Relaxed structures from a DFT study of Mn on Co's site at the basal ⟨a⟩ edge dislocation in Co (P63/mmc)

They can include metastable forms and reference structures, such as a clean host or a free molecule. Learned potentials proposed many of the starting structures, and made any amorphous part.

The defect in the dipole's cell (Co743Mn, net moment 1236.2 μB), relaxed in RPBE with the first 504 atoms held:
744
Lattice="39.1538 0 0 0.0682 24.4975 2.1788 0 0 8.7151" pbc="T T T"
Co 9.427 5.296 0.511
Co 12.111 5.293 0.528
Co 4.012 5.225 0.642
Co 6.728 5.303 0.561
Co 14.832 5.261 0.603
Co 19.924 0.987 0.742
Co 1.569 1.085 0.725
Co 17.309 1.12 0.718
Co 4.181 1.202 0.7
Co 14.694 1.227 0.691
Co 6.795 1.272 0.68
Co 9.428 1.291 0.673
Co 12.07 1.279 0.676
Co 25.227 4.828 0.71
Co 27.77 4.785 0.712
Co 30.311 4.782 0.713
Co 32.853 4.818 0.712
Co 22.678 4.904 0.705
Co 35.397 4.888 0.71
Co 20.113 5.01 0.694
Co 37.952 4.985 0.704
Co 1.378 5.101 0.686
Co 17.511 5.135 0.667
Co 27.724 0.73 0.791
Co 25.126 0.775 0.777
Co 22.529 0.862 0.76
Co 5.88 9.446 0.857
Co 10.704 9.447 0.927
Co 8.297 9.457 0.914
Co 13.114 9.45 0.887
Co 8.098 3.301 1.234
Co 10.758 3.294 1.22
Co 2.815 3.167 1.345
Co 16.056 3.208 1.316
Co 5.452 3.277 1.287
Co 13.414 3.287 1.257
Co 29.032 2.748 1.447
Co 23.881 2.838 1.432
Co 26.457 2.773 1.443
Co 31.605 2.765 1.446
Co 34.178 2.823 1.438
Co 21.295 2.939 1.408
Co 36.756 2.914 1.421
Co 0.197 3.033 1.391
Co 18.688 3.068 1.37
Co 26.546 6.84 1.409
Co 29.05 6.818 1.407
Co 31.555 6.834 1.409
Co 24.046 6.899 1.417
Co 34.058 6.886 1.416
Co 21.556 6.989 1.432
Co 36.555 6.968 1.428
Co 39.034 7.077 1.449
Co 24.162 10.996 1.392
Co 21.711 11.099 1.433
Co 21.816 15.221 1.413
Co 19.091 7.109 1.463
Co 2.326 7.209 1.496
Co 16.668 7.256 1.538
Co 19.27 11.233 1.478
Co 16.831 11.371 1.524
Co 19.377 15.364 1.459
Co 16.923 15.485 1.489
Co 7.018 15.61 1.521
Co 9.498 15.634 1.53
Co 11.977 15.621 1.527
Co 14.454 15.571 1.511
Co 4.726 7.351 1.606
Co 4.603 11.448 1.552
Co 7.053 11.51 1.598
Co 9.497 11.519 1.625
Co 11.937 11.513 1.614
Co 14.385 11.471 1.573
Co 7.105 7.394 1.748
Co 14.284 7.38 1.679
Co 9.499 7.357 1.81
Co 11.901 7.366 1.789
Co 8.084 5.301 2.708
Co 10.768 5.293 2.689
Co 13.466 5.29 2.739
Co 2.685 5.163 2.847
Co 16.184 5.202 2.819
Co 5.364 5.279 2.782
Co 24.104 8.946 2.848
Co 26.58 8.887 2.831
Co 24.179 13.047 2.793
Co 21.736 13.16 2.842
Co 21.909 17.282 2.842
Co 23.828 0.813 2.948
Co 21.228 0.921 2.93
Co 0.264 1.021 2.915
Co 2.875 1.147 2.892
Co 18.617 1.054 2.909
Co 5.487 1.244 2.867
Co 16.001 1.18 2.883
Co 8.109 1.286 2.854
Co 10.75 1.288 2.852
Co 13.384 1.26 2.861
Co 26.499 4.802 2.89
Co 29.041 4.779 2.891
Co 31.582 4.795 2.891
Co 34.124 4.849 2.89
Co 23.953 4.862 2.887
Co 36.673 4.933 2.886
Co 0.084 5.042 2.875
Co 21.398 4.954 2.88
Co 18.818 5.07 2.862
Co 21.639 9.041 2.872
Co 19.189 9.169 2.905
Co 2.234 9.27 2.934
Co 19.297 13.301 2.887
Co 16.854 13.429 2.932
Co 19.474 17.422 2.902
Co 17 17.535 2.927
Co 14.507 17.618 2.94
Co 6.996 17.656 2.944
Co 9.501 17.681 2.947
Co 12.005 17.668 2.946
Co 17.234 21.588 2.938
Co 4.356 21.657 2.92
Co 6.929 21.723 2.91
Co 12.077 21.736 2.91
Co 14.652 21.68 2.919
Co 9.502 21.751 2.907
Co 26.424 0.747 2.964
Co 16.754 9.315 2.956
Co 4.665 9.403 2.997
Co 14.325 9.43 3.032
Co 4.591 13.5 2.958
Co 14.402 13.522 2.971
Co 7.047 13.562 2.987
Co 9.499 13.581 2.998
Co 11.949 13.57 2.994
Co 22.46 21.324 3.022
Co 19.834 21.465 2.972
Co 9.501 9.449 3.107
Co 7.091 9.462 3.068
Co 11.908 9.45 3.091
Co 6.774 3.299 3.437
Co 9.428 3.297 3.399
Co 12.088 3.293 3.412
Co 1.503 3.099 3.549
Co 17.375 3.14 3.523
Co 4.133 3.23 3.496
Co 14.736 3.26 3.465
Co 25.169 2.801 3.617
Co 27.744 2.755 3.625
Co 30.319 2.752 3.626
Co 32.892 2.789 3.622
Co 22.59 2.884 3.6
Co 35.466 2.864 3.609
Co 19.995 3.001 3.57
Co 38.051 2.971 3.586
Co 27.798 6.824 3.586
Co 30.302 6.821 3.586
Co 22.799 6.94 3.602
Co 25.295 6.865 3.591
Co 32.807 6.855 3.591
Co 35.308 6.923 3.6
Co 20.319 7.046 3.622
Co 37.798 7.02 3.615
Co 1.109 7.141 3.646
Co 22.936 11.042 3.591
Co 25.389 10.961 3.555
Co 20.49 11.164 3.634
Co 23.031 15.149 3.56
Co 20.598 15.294 3.617
Co 15.861 19.616 3.647
Co 5.689 19.667 3.643
Co 8.231 19.712 3.642
Co 10.772 19.718 3.642
Co 13.314 19.685 3.644
Co 21.213 23.411 3.63
Co 18.601 23.545 3.607
Co 3.012 23.633 3.595
Co 5.606 23.722 3.579
Co 13.402 23.739 3.573
Co 15.998 23.662 3.589
Co 8.2 23.768 3.565
Co 10.802 23.773 3.561
Co 17.873 7.18 3.671
Co 3.531 7.281 3.721
Co 18.051 11.304 3.68
Co 3.38 11.396 3.708
Co 15.61 11.429 3.727
Co 18.152 15.428 3.654
Co 15.69 15.533 3.68
Co 5.779 15.585 3.692
Co 8.258 15.627 3.706
Co 10.738 15.632 3.709
Co 13.216 15.601 3.699
Co 23.664 19.266 3.73
Co 21.01 19.397 3.677
Co 18.421 19.517 3.656
Co 23.829 23.294 3.657
Co 15.473 7.331 3.782
Co 5.828 11.487 3.755
Co 8.277 11.519 3.794
Co 10.717 11.517 3.803
Co 13.16 11.499 3.775
Co 5.916 7.396 3.861
Co 13.095 7.382 3.925
Co 8.299 7.373 3.97
Co 10.701 7.354 3.988
Co 6.728 5.302 4.919
Co 9.427 5.296 4.868
Co 12.111 5.294 4.886
Co 14.694 1.227 5.049
Co 6.795 1.272 5.037
Co 9.428 1.291 5.031
Co 12.07 1.279 5.034
Co 1.378 5.101 5.043
Co 17.511 5.135 5.024
Co 4.011 5.226 4.999
Co 14.831 5.261 4.96
Co 25.342 8.911 5.017
Co 27.82 8.871 5.004
Co 22.87 8.989 5.038
Co 22.956 13.097 4.997
Co 20.517 13.23 5.044
Co 23.109 17.205 4.966
Co 27.724 0.73 5.149
Co 25.126 0.775 5.135
Co 22.529 0.862 5.118
Co 19.924 0.987 5.099
Co 1.569 1.085 5.083
Co 17.309 1.12 5.075
Co 4.181 1.202 5.058
Co 25.227 4.828 5.067
Co 27.77 4.785 5.07
Co 30.311 4.782 5.07
Co 32.853 4.818 5.07
Co 22.678 4.904 5.063
Co 35.397 4.888 5.068
Co 20.113 5.01 5.052
Co 37.952 4.985 5.061
Co 20.412 9.102 5.065
Co 1.014 9.201 5.09
Co 17.97 9.241 5.106
Co 3.45 9.34 5.14
Co 18.077 13.368 5.088
Co 15.628 13.481 5.131
Co 20.697 17.355 5.057
Co 18.241 17.482 5.096
Co 5.744 17.63 5.119
Co 13.257 17.647 5.123
Co 15.755 17.58 5.113
Co 8.248 17.673 5.125
Co 10.753 17.679 5.126
Co 18.531 21.53 5.132
Co 15.941 21.639 5.106
Co 5.642 21.695 5.093
Co 8.215 21.742 5.087
Co 10.789 21.749 5.087
Co 13.364 21.713 5.092
Co 5.88 9.446 5.214
Co 15.539 9.382 5.171
Co 13.114 9.45 5.245
Co 5.819 13.536 5.153
Co 8.274 13.576 5.174
Co 10.724 13.579 5.176
Co 13.175 13.552 5.164
Co 23.78 21.263 5.231
Co 21.144 21.395 5.174
Co 10.704 9.447 5.285
Co 8.297 9.457 5.272
Co 5.452 3.278 5.645
Co 8.099 3.301 5.591
Co 10.759 3.294 5.577
Co 13.414 3.287 5.615
Co 0.197 3.033 5.748
Co 18.688 3.068 5.727
Co 2.815 3.167 5.703
Co 16.056 3.208 5.674
Co 24.162 10.996 5.749
Co 6.902 23.75 5.75
Co 9.5 23.775 5.739
Co 12.103 23.761 5.744
Co 29.031 2.748 5.805
Co 23.881 2.838 5.789
Co 26.457 2.773 5.801
Co 31.605 2.765 5.803
Co 34.178 2.823 5.795
Co 21.295 2.939 5.766
Co 36.756 2.914 5.778
Co 26.546 6.84 5.767
Co 29.05 6.818 5.765
Co 31.555 6.834 5.767
Co 24.046 6.899 5.774
Co 34.058 6.886 5.774
Co 21.556 6.989 5.789
Co 36.555 6.968 5.786
Co 19.091 7.109 5.82
Co 39.034 7.077 5.806
Co 21.711 11.099 5.791
Co 19.27 11.233 5.835
Co 21.816 15.221 5.771
Co 19.377 15.364 5.816
Co 16.923 15.485 5.847
Co 19.71 19.459 5.843
Co 17.138 19.57 5.829
Co 6.96 19.694 5.821
Co 9.501 19.72 5.82
Co 12.043 19.706 5.822
Co 14.587 19.655 5.824
Co 22.522 23.348 5.822
Co 25.137 23.254 5.847
Co 19.906 23.478 5.797
Co 17.298 23.608 5.777
Co 4.309 23.683 5.766
Co 14.7 23.706 5.76
Co 2.326 7.209 5.854
Co 16.668 7.256 5.895
Co 4.603 11.448 5.91
Co 16.831 11.371 5.882
Co 14.385 11.471 5.93
Co 7.018 15.61 5.879
Co 9.498 15.634 5.888
Co 11.977 15.621 5.884
Co 14.454 15.571 5.869
Co 22.325 19.331 5.877
Co 4.726 7.352 5.964
Co 14.284 7.38 6.036
Co 7.053 11.51 5.956
Co 9.497 11.519 5.982
Co 11.937 11.513 5.972
Co 7.105 7.393 6.106
Co 11.901 7.366 6.147
Co 9.498 7.357 6.167
Co 10.768 5.293 7.047
Co 5.364 5.28 7.14
Co 8.084 5.301 7.065
Co 13.467 5.29 7.097
Co 2.875 1.147 7.249
Co 5.487 1.244 7.225
Co 16.001 1.18 7.24
Co 8.109 1.286 7.211
Co 10.75 1.288 7.21
Co 13.385 1.26 7.218
Co 26.499 4.802 7.247
Co 29.041 4.779 7.249
Co 31.582 4.795 7.249
Co 34.124 4.849 7.248
Co 23.953 4.862 7.244
Co 36.673 4.933 7.244
Co 0.084 5.042 7.233
Co 21.398 4.954 7.237
Co 18.818 5.07 7.22
Co 2.685 5.163 7.205
Co 16.184 5.202 7.176
Co 24.104 8.946 7.205
Co 26.58 8.887 7.188
Co 21.639 9.041 7.229
Co 24.179 13.047 7.151
Co 21.736 13.16 7.199
Co 19.297 13.3 7.245
Co 21.909 17.282 7.2
Co 26.424 0.747 7.322
Co 23.828 0.813 7.305
Co 21.228 0.921 7.288
Co 0.264 1.021 7.273
Co 18.617 1.054 7.266
Co 19.189 9.169 7.262
Co 2.234 9.27 7.291
Co 16.754 9.314 7.314
Co 16.854 13.429 7.289
Co 4.591 13.5 7.315
Co 14.402 13.522 7.328
Co 7.047 13.562 7.345
Co 19.474 17.422 7.259
Co 17.001 17.535 7.285
Co 14.507 17.618 7.297
Co 6.996 17.656 7.302
Co 9.501 17.681 7.305
Co 12.005 17.668 7.304
Co 19.834 21.465 7.33
Co 17.234 21.588 7.296
Co 4.356 21.658 7.278
Co 6.929 21.723 7.268
Co 12.077 21.736 7.267
Co 14.652 21.68 7.276
Co 9.502 21.751 7.265
Co 4.665 9.403 7.354
Co 14.325 9.43 7.389
Co 7.091 9.461 7.426
Co 11.908 9.45 7.449
Co 9.499 13.581 7.356
Co 11.949 13.57 7.351
Co 22.461 21.324 7.38
Co 9.501 9.449 7.464
Co 6.773 3.299 7.794
Co 9.428 3.296 7.756
Co 12.088 3.293 7.769
Co 14.736 3.26 7.823
Co 19.995 3.001 7.927
Co 38.051 2.971 7.944
Co 1.503 3.099 7.906
Co 17.375 3.14 7.881
Co 4.133 3.23 7.853
Co 27.798 6.824 7.944
Co 30.302 6.821 7.944
Co 25.295 6.865 7.948
Co 32.807 6.855 7.948
Co 22.936 11.042 7.948
Co 25.389 10.961 7.912
Co 23.031 15.149 7.917
Co 5.605 23.722 7.937
Co 13.402 23.739 7.93
Co 15.998 23.662 7.947
Co 8.2 23.768 7.922
Co 10.802 23.773 7.919
Co 25.169 2.801 7.975
Co 27.744 2.755 7.982
Co 30.319 2.752 7.983
Co 32.892 2.789 7.979
Co 22.59 2.884 7.958
Co 35.466 2.864 7.967
Co 22.799 6.94 7.959
Co 35.308 6.923 7.958
Co 20.319 7.046 7.98
Co 37.798 7.02 7.973
Co 1.109 7.141 8.003
Co 17.873 7.18 8.028
Co 20.49 11.164 7.992
Co 18.051 11.304 8.037
Co 20.598 15.294 7.975
Co 18.152 15.428 8.011
Co 15.69 15.532 8.037
Co 5.779 15.585 8.049
Co 21.01 19.397 8.035
Co 18.421 19.517 8.013
Co 15.861 19.616 8.005
Co 5.689 19.667 8
Co 8.231 19.712 7.999
Co 10.772 19.718 8
Co 13.314 19.685 8.001
Co 23.829 23.294 8.014
Co 21.214 23.411 7.987
Co 18.601 23.545 7.965
Co 3.012 23.633 7.953
Co 3.531 7.281 8.078
Co 15.473 7.33 8.139
Co 3.38 11.396 8.066
Co 15.61 11.429 8.085
Co 5.828 11.487 8.112
Co 13.16 11.5 8.132
Co 8.258 15.627 8.063
Co 10.738 15.632 8.067
Co 13.216 15.601 8.056
Co 23.664 19.265 8.088
Co 5.916 7.397 8.218
Co 8.276 11.519 8.152
Co 10.717 11.517 8.16
Co 8.298 7.372 8.327
Co 10.701 7.354 8.346
Co 13.095 7.382 8.282
Co 23.109 17.205 9.323
Co 25.342 8.911 9.374
Co 27.82 8.871 9.362
Co 22.87 8.989 9.395
Co 20.412 9.102 9.423
Co 1.014 9.201 9.448
Co 22.956 13.097 9.354
Co 20.517 13.23 9.401
Co 18.077 13.368 9.446
Co 20.697 17.355 9.415
Co 5.642 21.695 9.45
Co 8.215 21.742 9.444
Co 10.789 21.749 9.444
Co 13.364 21.713 9.449
Co 17.97 9.241 9.464
Co 3.45 9.34 9.498
Co 15.539 9.382 9.529
Co 5.819 13.536 9.511
Co 15.628 13.481 9.489
Co 8.274 13.576 9.531
Co 10.724 13.579 9.534
Co 13.175 13.551 9.521
Co 18.241 17.482 9.453
Co 5.744 17.63 9.477
Co 13.257 17.647 9.48
Co 15.755 17.58 9.471
Co 8.248 17.673 9.482
Co 10.753 17.679 9.484
Co 21.144 21.395 9.532
Co 18.531 21.53 9.49
Co 15.941 21.639 9.463
Co 23.78 21.263 9.588
Co 17.298 23.608 10.134
Co 4.309 23.683 10.124
Co 6.902 23.75 10.108
Co 14.7 23.706 10.117
Co 9.5 23.776 10.097
Co 12.103 23.761 10.102
Co 22.325 19.33 10.234
Co 19.71 19.459 10.2
Co 17.138 19.57 10.187
Co 6.96 19.694 10.178
Co 9.501 19.72 10.178
Co 12.043 19.706 10.179
Co 14.587 19.655 10.181
Co 22.522 23.348 10.18
Co 25.137 23.254 10.204
Co 19.906 23.478 10.154
Co 38.115 0.956 0.746
Co 30.325 0.729 0.793
Co 32.922 0.764 0.781
Co 35.516 0.842 0.765
Co 24.246 15.089 1.341
Co 26.616 10.937 1.364
Co 29.066 10.919 1.354
Co 31.516 10.927 1.361
Co 33.972 10.975 1.383
Co 36.426 11.068 1.424
Co 36.322 15.202 1.412
Co 38.872 11.198 1.465
Co 2.16 11.332 1.508
Co 38.773 15.327 1.454
Co 2.074 15.453 1.483
Co 4.542 15.549 1.504
Co 29.076 17.146 2.535
Co 26.678 17.122 2.583
Co 31.458 17.126 2.563
Co 26.629 12.991 2.747
Co 29.071 12.981 2.726
Co 31.512 12.982 2.741
Co 24.299 17.137 2.715
Mn 33.886 17.16 2.671
Co 29.059 8.865 2.823
Co 31.538 8.88 2.829
Co 34.017 8.928 2.845
Co 33.965 13.024 2.783
Co 36.414 13.125 2.832
Co 36.29 17.253 2.838
Co 36.815 0.896 2.935
Co 36.489 9.016 2.866
Co 38.946 9.133 2.893
Co 38.852 13.263 2.878
Co 2.141 13.395 2.918
Co 38.697 17.388 2.9
Co 2.007 17.506 2.924
Co 4.496 17.596 2.936
Co 1.772 21.558 2.944
Co 29.024 0.725 2.972
Co 31.624 0.741 2.966
Co 34.219 0.797 2.952
Co 35.7 21.306 3.028
Co 38.325 21.433 2.98
Co 25.099 21.222 3.08
Co 27.748 21.205 3.125
Co 30.409 21.202 3.13
Co 33.061 21.22 3.086
Co 27.873 15.05 3.429
Co 30.282 15.049 3.426
Co 27.841 10.924 3.536
Co 30.29 10.919 3.535
Co 32.744 10.947 3.549
Co 32.694 15.019 3.476
Co 25.46 15.054 3.482
Co 35.201 11.016 3.583
Co 37.652 11.129 3.625
Co 35.127 15.09 3.559
Co 37.559 15.256 3.614
Co 0.849 15.394 3.649
Co 3.142 19.59 3.648
Co 36.954 23.385 3.639
Co 0.41 23.511 3.615
Co 0.94 11.264 3.665
Co 3.307 15.505 3.673
Co 37.14 19.373 3.688
Co 0.581 19.487 3.659
Co 26.446 23.228 3.675
Co 29.083 23.209 3.681
Co 31.719 23.224 3.678
Co 34.341 23.279 3.663
Co 26.386 19.204 3.808
Co 29.074 19.205 3.841
Co 31.784 19.187 3.801
Co 34.471 19.278 3.773
Co 27.88 17.139 4.728
Co 30.29 17.137 4.719
Co 25.491 17.111 4.817
Co 32.684 17.109 4.817
Co 25.405 13.011 4.947
Co 27.851 12.983 4.911
Co 30.292 12.981 4.907
Co 32.737 12.995 4.941
Co 30.298 8.868 5.003
Co 32.778 8.9 5.014
Co 35.255 8.968 5.034
Co 35.191 13.067 4.99
Co 37.632 13.193 5.034
Co 35.078 17.18 4.966
Co 30.324 0.729 5.149
Co 32.922 0.764 5.138
Co 35.516 0.842 5.123
Co 38.115 0.956 5.105
Co 37.719 9.071 5.058
Co 0.918 13.33 5.077
Co 3.365 13.452 5.117
Co 37.48 17.322 5.053
Co 0.769 17.45 5.094
Co 3.248 17.555 5.11
Co 0.474 21.498 5.139
Co 3.065 21.612 5.109
Co 34.38 21.254 5.246
Co 37.014 21.368 5.183
Co 26.421 21.207 5.284
Co 29.076 21.206 5.309
Co 31.733 21.201 5.287
Co 26.669 15.046 5.63
Co 31.485 15.039 5.623
Co 29.077 15.053 5.599
Co 26.616 10.937 5.721
Co 29.066 10.919 5.712
Co 31.515 10.928 5.718
Co 33.972 10.975 5.742
Co 24.246 15.089 5.699
Co 33.91 15.066 5.685
Co 36.428 11.068 5.782
Co 38.874 11.196 5.824
Co 36.345 15.187 5.761
Co 38.781 15.327 5.813
Co 2.077 15.453 5.841
Co 1.865 19.541 5.832
Co 4.417 19.633 5.824
Co 33.029 23.242 5.85
Co 35.649 23.328 5.83
Co 38.26 23.446 5.806
Co 1.712 23.574 5.784
Co 2.16 11.332 5.865
Co 4.542 15.549 5.862
Co 25.024 19.218 5.949
Co 35.83 19.307 5.894
Co 38.445 19.43 5.851
Co 27.763 23.215 5.858
Co 30.403 23.212 5.859
Co 27.732 19.206 6.01
Co 30.409 19.204 6.008
Co 33.114 19.21 5.962
Co 26.681 17.123 6.938
Co 29.083 17.146 6.893
Co 31.488 17.123 6.925
Co 33.871 17.115 7.044
Co 26.629 12.991 7.104
Co 29.072 12.982 7.084
Co 31.513 12.982 7.099
Co 33.964 13.025 7.142
Co 24.301 17.137 7.072
Co 29.058 8.866 7.181
Co 31.538 8.879 7.186
Co 34.017 8.929 7.202
Co 36.489 9.016 7.224
Co 36.411 13.126 7.19
Co 38.85 13.263 7.236
Co 36.265 17.243 7.177
Co 29.023 0.726 7.33
Co 31.624 0.741 7.324
Co 34.219 0.798 7.309
Co 36.815 0.896 7.293
Co 38.946 9.133 7.251
Co 2.14 13.395 7.276
Co 38.69 17.389 7.255
Co 2.005 17.506 7.282
Co 4.495 17.596 7.294
Co 38.322 21.43 7.34
Co 1.772 21.557 7.302
Co 25.099 21.222 7.437
Co 33.053 21.215 7.447
Co 35.698 21.3 7.39
Co 27.746 21.207 7.481
Co 30.401 21.208 7.481
Co 30.283 15.049 7.784
Co 32.695 15.044 7.825
Co 25.46 15.054 7.84
Co 27.874 15.05 7.787
Co 27.841 10.924 7.893
Co 30.29 10.921 7.892
Co 32.744 10.945 7.905
Co 35.2 11.017 7.938
Co 35.122 15.115 7.899
Co 37.651 11.132 7.983
Co 0.94 11.264 8.023
Co 37.554 15.257 7.971
Co 0.847 15.394 8.007
Co 3.307 15.505 8.031
Co 37.133 19.364 8.048
Co 0.579 19.486 8.018
Co 3.142 19.59 8.006
Co 26.446 23.229 8.033
Co 29.081 23.212 8.04
Co 31.718 23.225 8.034
Co 34.339 23.278 8.018
Co 36.953 23.381 7.997
Co 0.409 23.51 7.973
Co 34.466 19.251 8.092
Co 26.383 19.204 8.165
Co 29.063 19.208 8.197
Co 31.728 19.21 8.16
Co 27.875 17.139 9.084
Co 30.279 17.145 9.075
Co 32.667 17.121 9.124
Co 25.49 17.111 9.176
Co 25.405 13.012 9.305
Co 27.851 12.984 9.268
Co 30.292 12.983 9.267
Co 32.735 12.994 9.296
Co 35.191 13.066 9.342
Co 35.067 17.183 9.264
Co 30.298 8.867 9.36
Co 32.778 8.9 9.372
Co 35.254 8.969 9.391
Co 37.719 9.071 9.415
Co 37.628 13.2 9.395
Co 0.917 13.331 9.435
Co 37.47 17.319 9.407
Co 3.364 13.452 9.475
Co 0.766 17.45 9.45
Co 3.247 17.555 9.467
Co 37.01 21.356 9.543
Co 0.472 21.496 9.497
Co 3.065 21.611 9.467
Co 26.421 21.206 9.642
Co 31.727 21.216 9.643
Co 34.382 21.252 9.594
Co 29.075 21.207 9.668
Co 26.671 15.046 9.987
Co 33.901 15.035 10.032
Co 29.08 15.053 9.956
Co 31.495 15.052 9.98
Co 1.711 23.573 10.141
Co 38.437 19.426 10.208
Co 1.863 19.541 10.189
Co 4.416 19.632 10.181
Co 27.762 23.215 10.216
Co 30.4 23.215 10.219
Co 33.032 23.246 10.207
Co 35.647 23.326 10.186
Co 38.258 23.444 10.162
Co 25.024 19.217 10.307
Co 33.072 19.248 10.294
Co 35.789 19.285 10.261
Co 27.73 19.205 10.369
Co 30.409 19.208 10.368
